Relaxed structures from a DFT study of these cases:
- Sn on Ga's site near the interface of amorphous SiO2 on amorphous InGaZnO4 (model 2)
- Sn on Ga's site with added H near the interface of amorphous SiO2 on amorphous InGaZnO4 (model 2)

They can include metastable forms and reference structures, such as a clean host or a free molecule. Learned potentials proposed many of the starting structures, and made any amorphous part.

A periodic cell (Ga19HIn20O150Si35SnZn20, charge +2), relaxed in r2SCAN:
246
Lattice="11 0 0 0 11 0 0 0 26.7144" pbc="T T T"
In 10.993 9.009 0.033
In 8.428 5.8 0.095
O 3.529 9.019 0.147
Zn 9.04 1.144 0.219
O 7.009 1.459 0.162
Zn 10.75 3.502 0.582
O 7.262 3.957 0.55
O 6.718 6.901 0.744
Zn 5.885 0.164 0.911
O 6.771 9.469 0.901
O 9.74 10.519 0.981
Ga 2.548 10.482 1.076
Zn 2.665 7.527 1.213
O 9.728 7.772 1.262
Zn 2.378 2.515 1.678
O 3.946 6.206 1.701
O 4.231 0.035 1.766
O 9.592 2.404 1.831
O 1.453 9.14 1.809
O 1.049 4.051 1.991
O 1.619 0.818 2.135
O 9.099 5.307 2.107
In 8.479 9.198 2.226
Zn 10.709 6.545 2.338
Zn 10.572 0.675 2.422
In 7.898 3.417 2.565
In 5.717 6.633 2.573
O 3.489 3.262 3.012
O 1.471 6.796 2.97
In 2.812 5.194 3.165
O 6.615 1.978 3.36
O 7.462 7.617 3.441
Ga 4.565 10.226 3.416
O 8.94 10.77 3.529
O 6.752 5.042 3.63
Ga 1.65 8.553 3.622
In 0.024 3.527 3.708
O 3.552 8.715 3.727
Ga 8.492 5.97 3.822
O 6.351 10.148 3.775
Zn 4.825 2.344 3.987
Zn 1.921 0.76 4.181
O 0.19 1.59 4.29
Ga 7.372 0.624 4.39
O 9.155 4.045 4.408
O 4.417 6.198 4.436
O 3.842 0.581 4.459
O 10.038 6.749 4.45
O 0.93 9.954 4.62
Zn 10.089 0.051 5.129
O 1.519 4.571 5.074
Zn 6.887 8.65 5.095
Ga 5.738 5.105 5.299
Ga 3.728 7.653 5.471
O 8.62 1.296 5.638
O 4.595 3.578 5.618
O 1.812 7.722 5.583
O 5.022 8.954 6.01
Ga 2.764 3.549 6.085
In 0.264 6.265 6.062
O 6.657 6.715 6.099
O 8.282 9.547 6.122
O 6.149 0.909 6.206
O 2.421 1.73 6.371
In 9.029 3.193 6.383
O 7.058 4.212 6.392
In 4.277 0.01 6.458
Ga 1.09 9.421 6.456
O 10.963 10.904 6.923
Zn 6.1 2.657 7.121
O 9.572 5.258 7.133
O 4.008 6.606 7.095
Zn 7.825 0.343 7.254
Ga 7.769 5.786 7.26
O 2.674 9.846 7.286
Ga 0.865 1.418 7.385
O 10.841 2.935 7.456
Zn 5.608 7.714 7.491
O 10.876 8.293 7.483
Ga 9.066 8.826 7.574
O 2.762 4.018 7.87
O 7.986 2.232 8.119
O 1.055 6.072 8.186
Ga 2.914 5.846 8.307
O 8.221 7.372 8.334
O 4.456 0.539 8.564
Zn 10.947 4.486 8.611
Zn 3.318 2.309 8.707
O 8.341 10.088 8.801
O 5.355 3.024 8.895
O 7.114 5.297 9.02
O 1.625 1.336 9.086
O 5.376 8.56 9.143
Ga 0.642 7.769 9.234
In 3.56 9.659 9.153
O 2.586 7.693 9.624
Ga 5.601 4.624 9.706
Ga 8.574 2.678 9.773
Ga 8.671 6.175 9.797
O 3.908 5.447 9.921
Zn 9.791 10.559 10.03
O 0.415 9.484 10.142
O 9.911 1.488 10.195
O 9.405 4.379 10.152
O 10.315 6.99 10.239
In 5.391 1.336 10.301
In 7.033 8.959 10.292
Ga 0.646 1.967 10.467
O 0.971 3.856 10.679
O 3.685 2.456 10.807
O 7.316 2.213 11.093
O 3.473 10.488 11.05
O 7.867 7.117 11.19
Ga 3.678 7.226 11.175
O 6.093 10.644 11.28
Sn 2.824 4.061 11.405
O 8.699 9.744 11.555
O 5.902 4.795 11.652
In 1.554 10.142 11.748
Zn 10.499 4.739 11.861
O 5.312 7.92 11.915
H 5.013 5.055 12.003
O 0.933 1.158 12.077
In 9.699 7.979 12.188
O 3.492 5.707 12.348
O 2.672 8.254 12.386
In 7.569 0.379 12.503
Zn 7.034 3.409 12.672
O 10.836 6.338 12.819
In 4.377 9.706 12.808
In 6.752 6.566 12.876
O 2.441 3.597 13.308
Zn 1.36 7.24 13.401
O 0.322 9.103 13.389
O 6.164 1.946 13.479
O 8.069 4.843 13.462
O 10.297 3.559 13.568
O 9.022 0.812 13.791
O 2.47 10.564 13.786
In 0.891 2.184 13.855
O 8.273 7.667 13.855
O 5.686 10.577 14.144
In 3.369 5.119 14.402
O 5.317 6.215 14.441
Si 1.177 9.957 14.523
Si 9.155 4.212 14.556
Si 5.629 1.089 14.758
O 0.194 0.182 14.979
Si 9.541 0.104 15.122
O 4.151 1.589 15.209
O 2.135 6.601 15.166
O 8.242 3.149 15.369
Si 8.227 8.207 15.386
O 8.948 9.637 15.352
O 1.677 2.637 15.641
O 4.071 8.272 15.598
O 9.82 5.13 15.723
Si 5.338 7.257 15.724
O 6.645 8.168 15.777
O 1.514 9.049 15.807
O 6.614 1.25 16.043
Si 3.163 2.453 16.142
Si 2.571 7.874 16.123
O 3.899 4.022 16.183
O 9.229 0.959 16.44
Si 7.994 1.99 16.475
O 8.959 7.372 16.534
O 5.094 6.269 16.979
Si 9.405 5.928 17.093
Si 4.657 4.796 17.476
O 3.115 1.942 17.645
O 2.618 7.606 17.686
O 5.918 3.937 17.899
O 8.19 5.194 17.869
O 8.024 2.555 17.977
O 10.578 6.173 18.17
O 0.729 0.794 18.414
Si 7.416 3.937 18.533
O 3.608 4.881 18.665
Si 1.992 1.785 18.8
O 1.386 3.209 19.255
Si 2.594 7.956 19.276
O 9.872 9.779 19.261
O 3.013 9.485 19.544
Si 10.842 0.065 19.583
Si 10.859 6.561 19.736
O 1.13 7.551 19.79
O 2.89 1.116 19.968
O 7.416 3.95 20.136
O 3.646 7.052 20.081
Si 3.783 5.457 20.189
O 9.898 1.145 20.355
O 9.678 7.432 20.434
O 0.122 5.16 20.521
Si 9.277 8.996 20.606
Si 2.555 10.658 20.576
Si 1.244 3.992 20.671
O 5.25 5.212 20.727
O 0.957 10.551 20.654
O 7.684 9.054 20.954
O 2.643 4.727 21.054
Si 6.504 4.463 21.387
Si 9.368 0.596 21.799
O 0.963 2.854 21.782
O 9.807 9.985 21.836
O 7.747 0.542 21.891
O 3.176 10.583 22.033
O 5.911 3.229 22.243
Si 7.216 10.014 22.211
O 7.312 5.504 22.283
O 5.623 9.876 22.299
O 10.018 1.514 22.954
Si 4.412 10.63 23.047
Si 0.445 2.255 23.183
O 4.941 1.098 23.447
O 9.6 4.981 23.407
O 8.823 7.411 23.373
Si 8.254 5.893 23.536
Si 5.352 2.639 23.622
O 7.815 9.732 23.702
O 1.376 1.208 24.022
O 3.986 3.369 24.176
O 0.461 3.469 24.234
O 0.931 5.998 24.269
Si 8.86 8.683 24.374
O 3.896 9.917 24.392
Si 10.767 4.887 24.492
O 6.5 2.859 24.759
O 3.203 7.342 24.792
O 10.297 9.201 24.826
O 7.56 5.658 24.947
Si 2.05 6.36 25.378
O 5.576 8.289 25.44
Si 3.999 8.641 25.363
Si 1.217 1.25 25.645
Si 3.481 3.519 25.702
O 8.161 8.206 25.794
O 2.754 4.947 25.906
O 10.239 4.905 26.051
O 10.802 1.814 26.21
O 2.402 2.344 26.244
O 1.537 10.786 26.25
Si 6.39 2.923 26.376
Si 6.731 8.239 26.534
O 1.296 7.129 26.591
O 4.777 3.178 26.671

A periodic cell (Ga19HIn20O150Si35SnZn20, charge +2), relaxed in r2SCAN:
246
Lattice="11 0 0 0 11 0 0 0 26.7144" pbc="T T T"
In 10.972 9.017 0.013
O 3.455 9.074 0.041
In 8.39 5.842 0.096
Zn 9.017 1.162 0.221
O 6.986 1.484 0.189
Zn 10.715 3.529 0.596
O 7.219 3.99 0.572
O 6.625 6.925 0.707
Zn 5.856 0.188 0.922
O 6.737 9.49 0.893
O 9.722 10.528 0.967
Ga 2.518 10.497 1.062
Zn 2.664 7.558 1.175
O 9.701 7.774 1.236
Zn 2.36 2.528 1.693
O 3.917 6.24 1.713
O 4.204 0.014 1.769
O 9.565 2.41 1.829
O 1.455 9.136 1.802
O 1.027 4.055 2.004
O 1.602 0.827 2.136
O 9.069 5.332 2.098
In 8.456 9.21 2.201
Zn 10.688 6.565 2.334
Zn 10.553 0.687 2.418
In 7.88 3.434 2.567
In 5.697 6.646 2.58
O 3.486 3.281 3.012
O 1.446 6.8 2.982
In 2.799 5.212 3.176
O 6.596 1.998 3.373
O 7.445 7.633 3.427
Ga 4.549 10.234 3.43
O 8.936 10.773 3.514
O 6.738 5.06 3.647
Ga 1.659 8.554 3.62
In 0.029 3.534 3.739
O 3.555 8.712 3.731
Ga 8.476 5.986 3.822
O 6.34 10.169 3.783
Zn 4.806 2.361 4.026
Zn 1.917 0.766 4.188
O 0.181 1.589 4.293
Ga 7.374 0.637 4.371
O 9.142 4.053 4.393
O 10.023 6.763 4.443
O 3.835 0.585 4.483
O 4.408 6.202 4.461
O 0.938 9.953 4.626
Zn 10.085 0.036 5.125
O 1.516 4.586 5.101
Zn 6.879 8.658 5.092
Ga 5.732 5.106 5.323
Ga 3.727 7.649 5.502
O 8.614 1.291 5.625
O 4.58 3.595 5.641
O 1.822 7.726 5.589
O 5.024 8.953 6.008
Ga 2.763 3.582 6.139
In 0.268 6.288 6.05
O 6.662 6.72 6.114
O 8.287 9.549 6.107
O 6.141 0.944 6.259
O 2.418 1.757 6.387
In 8.997 3.198 6.358
O 7.04 4.214 6.43
In 4.289 0.01 6.489
Ga 1.109 9.426 6.467
O 10.966 10.901 6.922
O 9.562 5.278 7.088
Zn 7.826 0.353 7.248
Zn 6.106 2.672 7.235
O 4 6.615 7.157
Ga 7.765 5.798 7.289
O 2.693 9.826 7.311
Ga 0.85 1.434 7.376
O 10.833 2.954 7.396
Zn 5.613 7.715 7.501
O 10.894 8.276 7.469
Ga 9.095 8.831 7.545
O 2.811 4.032 7.936
O 8.026 2.244 8.126
O 1.049 6.049 8.206
Ga 2.929 5.854 8.408
O 8.265 7.394 8.353
Zn 10.864 4.515 8.527
O 4.455 0.531 8.594
Zn 3.332 2.284 8.719
O 8.421 10.12 8.777
O 5.402 3.024 9.037
O 7.153 5.321 9.05
O 1.605 1.355 9.065
O 5.451 8.645 9.105
Ga 0.644 7.742 9.242
In 3.577 9.615 9.184
O 2.599 7.601 9.644
Ga 8.641 2.672 9.775
Ga 8.691 6.209 9.838
Ga 5.72 4.609 9.889
Zn 9.926 10.566 9.956
O 9.494 4.391 10.12
O 3.931 5.385 10.107
O 0.54 9.493 10.058
O 9.977 1.494 10.223
In 7.124 9.015 10.225
O 10.345 6.997 10.319
In 5.37 1.268 10.372
Ga 0.729 1.953 10.518
O 3.57 2.291 10.789
O 1.07 3.733 11.041
O 7.412 2.16 11.101
O 3.511 10.434 11.082
O 7.846 7.19 11.191
Ga 3.502 7.11 11.293
O 6.18 10.602 11.336
Sn 3.014 4.006 11.46
O 8.824 9.791 11.518
O 6.055 4.727 11.711
In 1.571 10.066 11.787
Zn 10.6 4.825 11.852
O 5.145 7.769 11.943
O 0.947 1.05 12.094
In 9.622 8.002 12.295
In 7.77 0.418 12.435
O 2.644 5.729 12.424
O 2.588 8.267 12.45
Zn 7.125 3.371 12.685
H 5.022 4.114 12.679
In 6.663 6.489 12.814
In 4.401 9.626 12.829
O 10.647 6.347 12.968
O 4.215 3.721 13.133
Zn 1.294 7.129 13.42
O 6.414 1.776 13.515
O 0.275 9.139 13.455
O 10.234 3.587 13.59
O 8.006 4.864 13.598
O 9.287 0.79 13.798
In 0.462 1.961 13.838
O 8.094 7.724 13.86
O 2.5 10.51 13.858
O 5.656 10.456 14.218
In 3.448 5.209 14.385
O 5.282 6.345 14.472
O 2.081 3.044 14.629
Si 9.118 4.228 14.62
Si 1.215 9.901 14.582
Si 5.716 0.976 14.766
O 0.275 0.156 15.144
Si 9.598 0.048 15.199
O 4.264 1.558 15.205
O 2.123 6.56 15.217
O 8.262 3.097 15.412
Si 8.15 8.203 15.407
O 8.921 9.621 15.36
Si 3.143 2.549 15.755
O 9.841 5.07 15.807
Si 5.313 7.297 15.814
O 4.021 8.276 15.758
O 6.615 8.208 15.936
O 1.464 8.985 15.877
O 6.666 1.143 16.084
O 3.916 4.013 16.153
Si 2.52 7.814 16.205
O 9.255 0.932 16.479
Si 8.003 1.947 16.518
O 8.942 7.331 16.49
O 2.382 2.006 17.04
O 5.096 6.229 17.015
Si 9.385 5.921 17.127
Si 4.657 4.744 17.466
O 2.512 7.504 17.762
O 5.917 3.883 17.899
O 8.17 5.183 17.905
O 8.035 2.528 18.012
O 10.54 6.204 18.211
O 0.452 0.752 18.295
Si 1.733 1.752 18.494
Si 7.408 3.909 18.553
O 3.588 4.781 18.641
O 1.246 3.138 19.166
Si 2.541 7.878 19.344
O 9.823 9.702 19.299
O 2.858 1.028 19.412
Si 10.734 0.037 19.568
O 3.005 9.395 19.59
Si 10.815 6.523 19.793
O 1.08 7.517 19.905
O 3.589 6.94 20.112
O 7.398 3.917 20.156
Si 3.735 5.343 20.173
O 9.794 1.103 20.357
Si 2.564 10.745 20.374
O 0.071 5.086 20.515
O 9.628 7.372 20.506
Si 1.17 3.889 20.608
O 0.968 10.66 20.564
O 5.194 5.101 20.734
Si 9.239 8.941 20.656
O 2.586 4.582 20.994
O 7.646 9.013 20.987
Si 6.468 4.402 21.404
O 0.908 2.743 21.717
Si 9.312 0.56 21.816
O 3.26 10.957 21.798
O 7.693 0.507 21.9
O 9.796 9.959 21.851
O 5.551 9.868 22.247
Si 7.146 9.988 22.215
O 5.904 3.151 22.258
O 7.241 5.469 22.302
O 9.964 1.486 22.961
Si 4.348 10.677 22.95
Si 0.4 2.221 23.156
O 9.552 4.982 23.397
O 8.755 7.401 23.367
Si 8.198 5.879 23.538
O 4.963 1.043 23.561
Si 5.347 2.603 23.656
O 7.745 9.714 23.704
O 1.332 1.195 24.018
O 3.969 3.339 24.177
O 0.43 3.47 24.165
O 3.7 9.83 24.161
O 0.895 5.989 24.264
Si 8.8 8.671 24.371
Si 10.729 4.877 24.473
O 6.489 2.877 24.784
O 3.197 7.298 24.778
O 10.24 9.185 24.815
O 7.517 5.653 24.956
Si 3.926 8.67 25.262
Si 2.022 6.344 25.367
O 5.527 8.42 25.39
Si 1.168 1.262 25.64
Si 3.452 3.504 25.699
O 8.099 8.2 25.789
O 2.716 4.928 25.897
O 10.198 4.896 26.032
O 10.761 1.85 26.193
O 2.371 2.333 26.238
O 1.466 10.799 26.256
Si 6.363 2.945 26.399
Si 6.657 8.273 26.511
O 1.28 7.131 26.577
O 4.743 3.176 26.678

A periodic cell (Ga19HIn20O150Si35SnZn20, charge +2), relaxed in r2SCAN:
246
Lattice="11 0 0 0 11 0 0 0 26.7144" pbc="T T T"
In 0.002 9.022 0.009
In 8.466 5.838 0.107
O 3.527 9.034 0.102
Zn 9.061 1.163 0.209
O 7.033 1.497 0.176
Zn 10.787 3.513 0.562
O 7.259 3.997 0.577
O 6.728 6.924 0.74
Zn 5.903 0.182 0.869
O 6.78 9.486 0.895
Ga 2.565 10.49 1.042
O 9.752 10.533 0.975
Zn 2.691 7.539 1.187
O 9.733 7.781 1.243
O 4.255 0.034 1.732
Zn 2.408 2.517 1.681
O 3.971 6.217 1.693
O 9.634 2.423 1.834
O 1.47 9.152 1.786
O 1.089 4.06 1.972
O 1.649 0.818 2.12
O 9.134 5.324 2.111
In 8.489 9.216 2.218
Zn 10.733 6.582 2.335
Zn 10.606 0.677 2.408
In 7.933 3.436 2.561
In 5.747 6.632 2.573
O 1.5 6.819 2.959
O 3.48 3.252 3.067
In 2.828 5.205 3.136
O 6.666 1.995 3.369
O 7.49 7.625 3.445
Ga 4.613 10.226 3.376
O 8.986 10.766 3.541
Ga 1.688 8.578 3.595
In 0.043 3.533 3.678
O 6.792 5.059 3.654
O 3.59 8.718 3.693
Ga 8.529 5.982 3.829
O 6.399 10.161 3.763
Zn 4.879 2.358 3.983
Zn 1.976 0.775 4.161
O 0.239 1.602 4.273
O 3.901 0.582 4.426
Ga 7.419 0.635 4.393
O 9.186 4.056 4.404
O 4.465 6.2 4.435
O 10.072 6.778 4.438
O 0.984 9.968 4.613
O 1.539 4.601 5.034
Zn 10.157 0.071 5.118
Zn 6.936 8.654 5.094
Ga 5.791 5.128 5.329
Ga 3.761 7.652 5.446
O 8.675 1.29 5.646
O 4.657 3.589 5.619
O 1.851 7.737 5.579
Ga 2.805 3.569 5.991
O 5.061 8.949 5.956
In 0.298 6.296 6.051
O 6.207 0.928 6.204
O 6.722 6.729 6.172
O 8.303 9.523 6.172
O 2.483 1.75 6.321
In 9.051 3.202 6.371
O 7.095 4.228 6.439
In 4.357 10.987 6.406
Ga 1.15 9.425 6.454
O 0.022 10.902 6.915
O 9.627 5.271 7.102
O 4.047 6.625 7.085
Zn 6.129 2.675 7.161
Zn 7.882 0.334 7.262
Ga 0.938 1.413 7.347
Ga 7.823 5.787 7.333
O 2.735 9.891 7.264
O 10.88 2.906 7.396
Zn 5.614 7.752 7.485
O 10.934 8.298 7.512
Ga 9.129 8.829 7.613
O 2.768 4.036 7.776
O 7.991 2.234 8.131
O 1.131 6.115 8.21
Ga 2.985 5.813 8.297
O 4.523 0.593 8.506
Zn 3.394 2.337 8.539
Zn 0.121 4.451 8.5
O 8.365 7.351 8.462
O 8.428 10.098 8.832
O 1.743 1.403 9.037
O 5.302 3.056 8.957
O 5.492 8.749 9.047
O 7.201 5.248 9.101
In 3.6 9.748 9.152
Ga 0.729 7.794 9.267
O 2.665 7.821 9.596
Ga 8.68 2.705 9.748
Ga 5.67 4.635 9.837
O 3.972 5.474 9.902
Ga 8.799 6.108 9.865
O 9.608 4.371 10.028
O 10.014 1.509 10.144
O 0.515 9.504 10.119
Zn 9.888 10.555 10.056
In 5.554 1.29 10.197
In 7.141 8.848 10.29
Ga 0.735 2.106 10.387
O 10.524 6.9 10.439
O 1.309 3.912 10.505
O 7.396 2.177 11.039
O 3.536 10.696 11.03
O 3.849 2.358 11.116
Ga 3.678 7.262 11.112
O 7.976 6.995 11.266
O 6.209 10.591 11.264
H 3.28 1.623 11.426
Zn 0.09 5.154 11.407
Sn 3.132 4.201 11.621
O 8.798 9.655 11.573
O 5.59 4.595 11.721
O 5.377 7.849 11.712
In 1.605 10.169 11.779
O 1.035 1.183 11.916
O 2.775 6.037 12.138
In 7.735 0.422 12.38
In 9.722 7.87 12.434
O 2.842 8.531 12.395
In 4.614 9.698 12.611
Zn 6.779 3.349 12.677
In 6.665 6.335 12.795
O 0.04 6.154 13.042
O 2.093 3.64 13.195
Zn 1.729 7.244 13.347
O 6.168 1.728 13.395
O 0.331 9.034 13.399
O 8.058 4.569 13.487
O 8.932 0.742 13.904
In 1.069 1.841 13.871
O 8.233 7.432 13.883
O 2.095 10.872 13.891
O 10.389 3.318 13.962
O 5.404 6.21 14.34
O 5.284 10.535 14.295
Si 9.049 3.963 14.642
In 0.89 4.79 14.614
Si 0.998 9.938 14.626
Si 5.401 1.089 14.698
O 3.962 1.836 14.949
O 10.98 0.08 15.207
O 1.817 6.545 15.245
Si 9.342 10.967 15.236
O 8.924 9.424 15.293
Si 8.067 8.065 15.375
O 3.897 8.09 15.456
O 1.597 2.987 15.586
O 8.144 3.044 15.59
Si 5.261 7.202 15.584
O 9.835 5.032 15.724
O 6.497 8.258 15.666
O 1.489 9.04 15.847
Si 3.148 2.72 16.049
O 6.276 1.295 16.056
Si 2.457 7.77 16.129
O 3.91 4.13 16.229
O 8.817 0.682 16.56
Si 7.702 1.843 16.593
O 8.665 7.163 16.562
O 5.163 6.344 16.954
Si 9.358 5.834 17.128
O 2.972 1.902 17.414
Si 4.662 4.896 17.445
O 2.606 7.573 17.7
O 5.912 4.052 17.961
O 8.362 4.915 17.967
O 7.743 2.342 18.115
O 10.576 6.249 18.098
O 0.667 0.811 18.35
Si 7.359 3.826 18.616
Si 1.964 1.787 18.665
O 3.623 4.98 18.662
O 1.391 3.213 19.175
O 9.885 9.777 19.243
Si 2.59 7.96 19.278
O 3.005 9.493 19.524
Si 10.831 0.086 19.551
Si 10.855 6.576 19.692
O 2.915 1.128 19.795
O 1.112 7.575 19.785
O 3.619 7.088 20.146
O 7.385 3.905 20.215
Si 3.778 5.489 20.195
O 9.873 1.153 20.326
O 0.114 5.15 20.431
O 9.662 7.427 20.401
Si 2.574 10.716 20.5
Si 1.244 3.986 20.599
Si 9.281 8.998 20.582
O 0.974 10.631 20.62
O 5.226 5.229 20.783
O 7.689 9.062 20.938
O 2.626 4.723 21.022
Si 6.465 4.455 21.432
O 0.955 2.851 21.721
Si 9.372 0.599 21.775
O 9.819 9.989 21.81
O 7.753 0.549 21.884
O 3.217 10.732 21.955
Si 7.217 10.023 22.19
O 5.87 3.21 22.271
O 7.276 5.49 22.335
O 5.623 9.895 22.271
O 10.035 1.511 22.928
Si 4.41 10.649 23.014
Si 0.461 2.261 23.136
O 9.597 4.986 23.402
O 8.82 7.411 23.37
O 4.968 1.072 23.539
Si 8.251 5.895 23.55
Si 5.346 2.628 23.658
O 7.814 9.735 23.682
O 1.391 1.223 23.997
O 3.975 3.357 24.199
O 0.475 3.476 24.19
O 0.938 6.002 24.263
O 3.841 9.86 24.297
Si 8.861 8.693 24.357
Si 10.776 4.887 24.472
O 6.498 2.897 24.784
O 3.233 7.303 24.796
O 10.3 9.212 24.807
O 7.584 5.674 24.978
Si 4 8.636 25.321
Si 2.053 6.352 25.376
O 5.587 8.329 25.424
Si 1.219 1.258 25.618
Si 3.478 3.518 25.72
O 8.168 8.232 25.786
O 2.737 4.938 25.927
O 10.258 4.903 26.037
O 10.807 1.828 26.186
O 2.405 2.336 26.249
O 1.53 10.793 26.229
Si 6.396 2.959 26.398
Si 6.737 8.258 26.523
O 1.306 7.138 26.583
O 4.775 3.189 26.698

A periodic cell (Ga19HIn20O150Si35SnZn20, charge +2), relaxed in r2SCAN:
246
Lattice="11 0 0 0 11 0 0 0 26.7144" pbc="T T T"
In 0.006 9.032 0.008
In 8.46 5.846 0.105
O 3.524 9.049 0.102
Zn 9.055 1.171 0.21
O 7.024 1.504 0.173
Zn 10.776 3.521 0.572
O 7.255 4.006 0.573
O 6.723 6.937 0.733
Zn 5.902 0.196 0.893
O 6.785 9.501 0.893
O 9.757 10.54 0.967
Ga 2.562 10.504 1.051
Zn 2.694 7.554 1.195
O 9.738 7.785 1.237
O 4.252 0.037 1.746
Zn 2.401 2.529 1.689
O 3.969 6.234 1.704
O 9.617 2.424 1.818
O 1.474 9.158 1.793
O 1.076 4.071 1.986
O 1.648 0.829 2.128
O 9.13 5.334 2.106
In 8.496 9.22 2.21
Zn 10.738 6.579 2.324
Zn 10.6 0.691 2.408
In 7.929 3.443 2.56
In 5.747 6.649 2.572
O 3.5 3.275 3.038
O 1.496 6.821 2.971
In 2.837 5.218 3.159
O 6.655 2.002 3.359
O 7.491 7.638 3.437
Ga 4.603 10.236 3.397
O 8.979 10.774 3.527
O 6.788 5.068 3.644
Ga 1.687 8.582 3.602
In 0.059 3.545 3.707
O 3.587 8.724 3.707
Ga 8.526 5.995 3.822
O 6.391 10.168 3.767
Zn 4.867 2.366 3.988
Zn 1.967 0.793 4.183
O 0.217 1.601 4.261
O 3.897 0.594 4.438
Ga 7.413 0.643 4.38
O 9.188 4.069 4.397
O 4.462 6.215 4.446
O 10.069 6.783 4.443
O 0.978 9.973 4.618
Zn 10.14 0.067 5.117
O 1.553 4.601 5.069
Zn 6.926 8.67 5.091
Ga 5.782 5.125 5.317
Ga 3.763 7.668 5.465
O 8.664 1.299 5.629
O 4.641 3.596 5.62
O 1.853 7.741 5.587
In 0.303 6.294 6.045
O 5.052 8.971 5.983
Ga 2.809 3.562 6.058
O 6.723 6.747 6.135
O 8.312 9.546 6.145
O 6.194 0.944 6.215
O 2.45 1.741 6.287
In 4.327 0.044 6.444
In 9.05 3.209 6.357
O 7.089 4.238 6.417
Ga 1.147 9.431 6.453
O 0.01 10.904 6.919
O 9.622 5.281 7.113
O 4.049 6.618 7.109
Zn 6.129 2.684 7.182
Zn 7.865 0.357 7.252
Ga 0.935 1.417 7.348
Ga 7.815 5.801 7.294
O 2.727 9.882 7.276
O 10.899 2.928 7.355
Zn 5.631 7.742 7.475
O 10.944 8.301 7.512
Ga 9.147 8.858 7.58
O 2.8 4.03 7.846
O 8.021 2.263 8.091
O 1.123 6.104 8.202
Ga 2.982 5.83 8.332
O 8.37 7.391 8.422
Zn 0.105 4.444 8.492
O 4.511 0.587 8.556
Zn 3.388 2.383 8.767
O 8.445 10.12 8.81
O 1.711 1.378 9.039
O 5.375 3.051 8.965
O 7.148 5.34 9.049
O 5.483 8.671 9.077
In 3.624 9.708 9.137
Ga 0.732 7.776 9.257
O 2.678 7.735 9.617
Ga 8.649 2.686 9.732
Ga 8.765 6.135 9.808
Ga 5.693 4.612 9.855
O 9.533 4.382 10.041
O 3.924 5.467 10.015
Zn 9.942 10.571 10.004
O 10.012 1.522 10.088
O 0.543 9.476 10.129
In 7.175 8.886 10.241
In 5.384 1.291 10.366
Ga 0.744 2.064 10.413
O 10.521 6.885 10.419
O 1.226 3.925 10.495
O 3.719 2.444 10.93
O 7.402 2.143 11.039
O 3.582 10.61 11.028
Ga 3.773 7.218 11.107
O 8.02 7.057 11.229
O 6.226 10.566 11.275
Zn 10.921 5.079 11.401
O 8.852 9.689 11.537
Sn 3.034 4.118 11.573
O 5.866 4.671 11.691
O 5.432 7.841 11.734
In 1.656 10.182 11.768
O 0.837 1.101 11.948
In 7.787 0.421 12.316
In 9.763 7.899 12.347
O 2.835 8.43 12.342
O 3.312 5.918 12.522
In 4.652 9.655 12.604
Zn 6.84 3.313 12.668
In 6.764 6.317 12.764
O 0.129 6.126 12.989
O 1.97 3.662 13.151
O 6.112 1.714 13.339
H 4.061 5.969 13.256
Zn 1.706 7.263 13.354
O 0.342 8.989 13.398
O 8.047 4.554 13.577
In 1.065 1.823 13.857
O 8.323 7.375 13.852
O 2.079 10.843 13.89
O 8.771 0.684 13.991
O 10.361 3.28 13.985
O 5.237 6.24 14.165
O 5.234 10.517 14.304
In 0.856 4.779 14.625
Si 0.965 9.925 14.619
Si 5.379 1.077 14.658
Si 9.047 3.922 14.699
O 3.938 1.825 14.921
O 10.926 0.059 15.171
O 1.808 6.538 15.247
Si 8.076 7.99 15.341
Si 9.289 10.906 15.274
O 3.856 8.101 15.419
O 8.941 9.342 15.354
Si 5.199 7.19 15.481
O 6.48 8.183 15.486
O 1.602 2.98 15.567
O 8.17 3.007 15.669
O 9.859 5.007 15.751
O 1.447 9.037 15.856
O 6.253 1.289 16.02
Si 3.147 2.701 16.036
Si 2.428 7.777 16.129
O 3.93 4.103 16.208
O 8.773 0.606 16.613
Si 7.671 1.785 16.618
O 8.543 7.054 16.561
O 5.173 6.314 16.831
Si 9.35 5.797 17.154
O 2.97 1.896 17.406
Si 4.682 4.891 17.408
O 2.625 7.588 17.692
O 5.953 4.096 17.941
O 8.445 4.813 18.017
O 7.666 2.272 18.146
O 10.556 6.305 18.092
O 0.665 0.816 18.342
Si 7.365 3.778 18.635
O 3.65 5.011 18.625
Si 1.961 1.791 18.658
O 1.393 3.223 19.158
O 9.884 9.785 19.244
Si 2.599 7.977 19.273
Si 10.829 0.093 19.548
O 3.014 9.509 19.517
Si 10.858 6.6 19.691
O 2.912 1.141 19.792
O 1.12 7.592 19.773
O 3.631 7.101 20.131
O 7.373 3.865 20.231
Si 3.795 5.502 20.169
O 9.876 1.166 20.318
O 0.124 5.166 20.409
O 9.672 7.444 20.416
Si 2.577 10.728 20.498
Si 1.251 3.997 20.584
Si 9.283 9.014 20.591
O 0.977 10.637 20.611
O 5.242 5.239 20.757
O 7.691 9.078 20.943
O 2.64 4.732 20.985
Si 6.459 4.453 21.436
O 0.965 2.87 21.713
Si 9.374 0.62 21.773
O 9.825 10.01 21.81
O 7.755 0.567 21.88
O 3.22 10.742 21.95
Si 7.219 10.042 22.195
O 5.837 3.225 22.275
O 7.281 5.487 22.328
O 5.626 9.912 22.276
O 10.04 1.537 22.917
Si 4.407 10.658 23.018
Si 0.468 2.281 23.132
O 9.604 5.007 23.4
O 8.803 7.427 23.359
O 4.957 1.082 23.545
Si 8.25 5.906 23.546
Si 5.329 2.64 23.668
O 7.823 9.757 23.684
O 1.391 1.238 23.996
O 3.959 3.368 24.206
O 0.483 3.497 24.183
O 0.94 6.019 24.269
O 3.829 9.864 24.291
Si 8.86 8.703 24.356
Si 10.778 4.903 24.476
O 6.488 2.909 24.784
O 3.237 7.31 24.803
O 10.305 9.207 24.801
O 7.582 5.683 24.972
Si 3.998 8.648 25.324
Si 2.054 6.364 25.385
O 5.588 8.352 25.421
Si 1.214 1.27 25.619
Si 3.47 3.528 25.73
O 8.166 8.243 25.782
O 2.733 4.949 25.938
O 10.256 4.911 26.038
O 10.8 1.841 26.177
O 1.529 10.806 26.232
O 2.396 2.347 26.254
Si 6.39 2.967 26.4
Si 6.736 8.274 26.521
O 1.307 7.152 26.59
O 4.77 3.198 26.7
